Relaxed structures from a DFT study of cyclo[CCCH(O)CHCH] adsorbed on Mo(321)

They can include metastable forms and reference structures, such as a clean host or a free molecule. Learned potentials proposed many of the starting structures, and made any amorphous part.

A slab (C5H3Mo66O), relaxed in rev-vdW-DF2 with the first 30 atoms held:
75
Lattice="9.9571 0 0 -1.9914 11.1768 0 0 0 25" pbc="T T F"
Mo 0 0 6
Mo 7.966 1.863 6
Mo 5.974 3.726 6
Mo 3.983 5.588 6
Mo 1.991 7.451 6
Mo 0 9.314 6
Mo 2.987 0.532 6.841
Mo 0.996 2.395 6.841
Mo 8.961 4.258 6.841
Mo 6.97 6.121 6.841
Mo 4.978 7.983 6.841
Mo 2.987 9.846 6.841
Mo 5.974 1.065 7.683
Mo 3.983 2.927 7.683
Mo 1.991 4.79 7.683
Mo 0 6.653 7.683
Mo 7.966 8.516 7.683
Mo 5.974 10.379 7.683
Mo 8.961 1.597 8.525
Mo 6.97 3.46 8.525
Mo 4.978 5.322 8.525
Mo 2.987 7.185 8.525
Mo 0.996 9.048 8.525
Mo -0.996 10.911 8.525
Mo 3.983 0.266 9.366
Mo 1.991 2.129 9.366
Mo 0 3.992 9.366
Mo 7.966 5.854 9.366
Mo 5.974 7.717 9.366
Mo 3.983 9.58 9.366
Mo 6.983 0.788 10.213
Mo 4.996 2.653 10.191
Mo 3.012 4.519 10.217
Mo 1.017 6.388 10.211
Mo -0.98 8.247 10.218
Mo 6.985 10.098 10.202
Mo 0.04 1.322 11.076
Mo 8.015 3.177 11.073
Mo 6.016 5.016 11.074
Mo 4.033 6.896 11.075
Mo 2.027 8.755 11.066
Mo 0.024 10.624 11.053
Mo 3.01 1.871 11.882
Mo 1.045 3.737 11.895
Mo -0.962 5.559 11.924
Mo 7.002 7.427 11.922
Mo 5.004 9.301 11.928
Mo 2.963 11.165 11.878
Mo 8.014 0.516 12.72
Mo 5.971 2.346 12.735
Mo 3.993 4.247 12.749
Mo 2.014 6.115 12.762
Mo 0.008 7.991 12.768
Mo 7.962 9.843 12.777
Mo 1.047 1.097 13.477
Mo 4.977 6.677 13.488
Mo 2.939 8.519 13.482
Mo 0.952 10.395 13.467
Mo 8.933 2.928 13.571
Mo 6.949 4.775 13.564
Mo 1.984 3.468 14.211
Mo -0.005 5.311 14.226
Mo 7.953 7.198 14.227
Mo 5.997 9.136 14.292
Mo 3.769 10.849 14.279
Mo 4.086 1.645 14.415
C 7.471 1.633 14.567
C 6.727 2.914 14.74
C 5.66 2.635 15.737
O 5.299 10.533 15.697
C 7.187 0.8 15.851
C 5.726 1.227 16.144
H 5.205 3.416 16.352
H 7.873 1.1 16.67
H 5.3 0.904 17.1

A slab (C5H3Mo66O), relaxed in rev-vdW-DF2 with the first 30 atoms held:
75
Lattice="9.9571 0 0 -1.9914 11.1768 0 0 0 25" pbc="T T F"
Mo 0 0 6
Mo 7.966 1.863 6
Mo 5.974 3.726 6
Mo 3.983 5.588 6
Mo 1.991 7.451 6
Mo 0 9.314 6
Mo 2.987 0.532 6.841
Mo 0.996 2.395 6.841
Mo 8.961 4.258 6.841
Mo 6.97 6.121 6.841
Mo 4.978 7.983 6.841
Mo 2.987 9.846 6.841
Mo 5.974 1.065 7.683
Mo 3.983 2.927 7.683
Mo 1.991 4.79 7.683
Mo 0 6.653 7.683
Mo 7.966 8.516 7.683
Mo 5.974 10.379 7.683
Mo 8.961 1.597 8.525
Mo 6.97 3.46 8.525
Mo 4.978 5.322 8.525
Mo 2.987 7.185 8.525
Mo 0.996 9.048 8.525
Mo -0.996 10.911 8.525
Mo 3.983 0.266 9.366
Mo 1.991 2.129 9.366
Mo 0 3.992 9.366
Mo 7.966 5.854 9.366
Mo 5.974 7.717 9.366
Mo 3.983 9.58 9.366
Mo 6.988 0.79 10.191
Mo 5.003 2.656 10.218
Mo 3.008 4.525 10.211
Mo 1.011 6.384 10.218
Mo -0.981 8.235 10.203
Mo 6.983 10.103 10.213
Mo 0.049 1.314 11.073
Mo 8.007 3.154 11.073
Mo 6.024 5.033 11.075
Mo 4.019 6.892 11.066
Mo 2.015 8.761 11.053
Mo 0.04 10.636 11.076
Mo 5.001 0.009 11.882
Mo 3.036 1.873 11.896
Mo 1.029 3.696 11.924
Mo -0.963 5.564 11.922
Mo 6.996 7.438 11.928
Mo 4.955 9.302 11.878
Mo 7.962 0.483 12.735
Mo 5.984 2.384 12.749
Mo 8.015 9.829 12.72
Mo 4.005 4.252 12.762
Mo 2 6.128 12.768
Mo -0.003 7.98 12.777
Mo 6.969 4.814 13.488
Mo 4.929 6.656 13.482
Mo 2.943 8.532 13.467
Mo 1.048 10.412 13.477
Mo 0.967 1.065 13.571
Mo 8.941 2.912 13.565
Mo 3.974 1.605 14.211
Mo 1.986 3.449 14.226
Mo -0.012 5.335 14.228
Mo 7.989 7.272 14.293
Mo 5.761 8.986 14.279
Mo 4.085 10.957 14.415
C 7.471 10.947 14.567
C 8.718 1.051 14.741
C 7.651 0.771 15.739
O 7.29 8.669 15.697
C 7.187 10.112 15.85
C 5.727 10.539 16.145
H 7.194 1.551 16.354
H 7.873 10.412 16.669
H 5.3 10.216 17.101

A slab (C5H3Mo66O), relaxed in rev-vdW-DF2 with the first 30 atoms held:
75
Lattice="9.9571 0 0 -1.9914 11.1768 0 0 0 25" pbc="T T F"
Mo 0 0 6
Mo 7.966 1.863 6
Mo 5.974 3.726 6
Mo 3.983 5.588 6
Mo 1.991 7.451 6
Mo 0 9.314 6
Mo 2.987 0.532 6.841
Mo 0.996 2.395 6.841
Mo 8.961 4.258 6.841
Mo 6.97 6.121 6.841
Mo 4.978 7.983 6.841
Mo 2.987 9.846 6.841
Mo 5.974 1.065 7.683
Mo 3.983 2.927 7.683
Mo 1.991 4.79 7.683
Mo 0 6.653 7.683
Mo 7.966 8.516 7.683
Mo 5.974 10.379 7.683
Mo 8.961 1.597 8.525
Mo 6.97 3.46 8.525
Mo 4.978 5.322 8.525
Mo 2.987 7.185 8.525
Mo 0.996 9.048 8.525
Mo -0.996 10.911 8.525
Mo 3.983 0.266 9.366
Mo 1.991 2.129 9.366
Mo 0 3.992 9.366
Mo 7.966 5.854 9.366
Mo 5.974 7.717 9.366
Mo 3.983 9.58 9.366
Mo 6.992 0.791 10.213
Mo 5.007 2.651 10.224
Mo 3.01 4.526 10.204
Mo 1.008 6.378 10.217
Mo -0.982 8.228 10.196
Mo 6.981 10.112 10.218
Mo 2.011 8.753 11.048
Mo 0.041 1.314 11.071
Mo 8.01 3.15 11.093
Mo 6.024 5.031 11.08
Mo 4.018 6.892 11.066
Mo 0.044 10.63 11.062
Mo 3.046 1.876 11.878
Mo 1.033 3.704 11.922
Mo -0.974 5.566 11.926
Mo 6.992 7.434 11.931
Mo 4.972 9.301 11.854
Mo 3.024 11.162 11.914
Mo 8.005 9.817 12.69
Mo 7.959 0.499 12.835
Mo 6.001 2.386 12.778
Mo 4.018 4.248 12.765
Mo 2.004 6.101 12.762
Mo -0.008 7.97 12.789
Mo 0.995 1.08 13.525
Mo 6.964 4.82 13.496
Mo 4.933 6.693 13.49
Mo 2.937 8.515 13.479
Mo 0.998 10.39 13.454
Mo 8.952 2.915 13.579
Mo 3.918 1.611 14.204
Mo 2.003 3.457 14.238
Mo -0.022 5.322 14.231
Mo 7.97 7.258 14.309
Mo 5.799 8.988 14.277
Mo 3.906 10.82 14.267
C 7.55 10.864 14.513
C 9.02 1.048 14.791
O 7.233 8.718 15.765
C 7.655 10.108 15.868
C 8.589 1.003 16.208
H -1.233 10.1 16.172
H 8.106 1.849 16.701
C 6.855 10.983 16.795
H 6.634 10.712 17.828

A slab (C5H3Mo66O), relaxed in rev-vdW-DF2 with the first 30 atoms held:
75
Lattice="9.9571 0 0 -1.9914 11.1768 0 0 0 25" pbc="T T F"
Mo 0 0 6
Mo 7.966 1.863 6
Mo 5.974 3.726 6
Mo 3.983 5.588 6
Mo 1.991 7.451 6
Mo 0 9.314 6
Mo 2.987 0.532 6.841
Mo 0.996 2.395 6.841
Mo 8.961 4.258 6.841
Mo 6.97 6.121 6.841
Mo 4.978 7.983 6.841
Mo 2.987 9.846 6.841
Mo 5.974 1.065 7.683
Mo 3.983 2.927 7.683
Mo 1.991 4.79 7.683
Mo 0 6.653 7.683
Mo 7.966 8.516 7.683
Mo 5.974 10.379 7.683
Mo 8.961 1.597 8.525
Mo 6.97 3.46 8.525
Mo 4.978 5.322 8.525
Mo 2.987 7.185 8.525
Mo 0.996 9.048 8.525
Mo -0.996 10.911 8.525
Mo 3.983 0.266 9.366
Mo 1.991 2.129 9.366
Mo 0 3.992 9.366
Mo 7.966 5.854 9.366
Mo 5.974 7.717 9.366
Mo 3.983 9.58 9.366
Mo 6.983 0.788 10.213
Mo 4.985 2.661 10.189
Mo 3.013 4.515 10.222
Mo 1.026 6.387 10.214
Mo -0.981 8.242 10.208
Mo 6.981 10.116 10.211
Mo 0.026 1.331 11.082
Mo 8.021 3.182 11.079
Mo 6.004 5.019 11.063
Mo 4.027 6.883 11.074
Mo 2.024 8.752 11.072
Mo 0.023 10.618 11.056
Mo 3.002 1.859 11.869
Mo 1.065 3.742 11.906
Mo -0.949 5.562 11.911
Mo 7.011 7.455 11.894
Mo 4.995 9.308 11.927
Mo 2.987 11.15 11.858
Mo 6.027 2.332 12.68
Mo 8.028 0.518 12.779
Mo 2.035 6.099 12.782
Mo 0.008 7.973 12.756
Mo 7.971 9.853 12.762
Mo 4.036 4.232 12.861
Mo 1.024 1.104 13.472
Mo 6.96 4.876 13.506
Mo 4.99 6.683 13.473
Mo 2.924 8.553 13.5
Mo 0.961 10.32 13.5
Mo 8.933 2.913 13.62
Mo 3.904 1.49 14.241
Mo 0.003 5.296 14.229
Mo 7.956 7.221 14.231
Mo 5.953 8.996 14.223
Mo 1.893 3.467 14.299
Mo 3.878 10.983 14.3
C 6.585 3.123 14.64
C 7.36 1.85 14.661
O 4.125 3.406 15.04
C 5.455 3.009 15.672
C 6.849 1.021 15.764
C 5.472 1.494 16.029
H 7.503 0.563 16.511
H 5.537 3.662 16.559
H 4.983 1.203 16.966
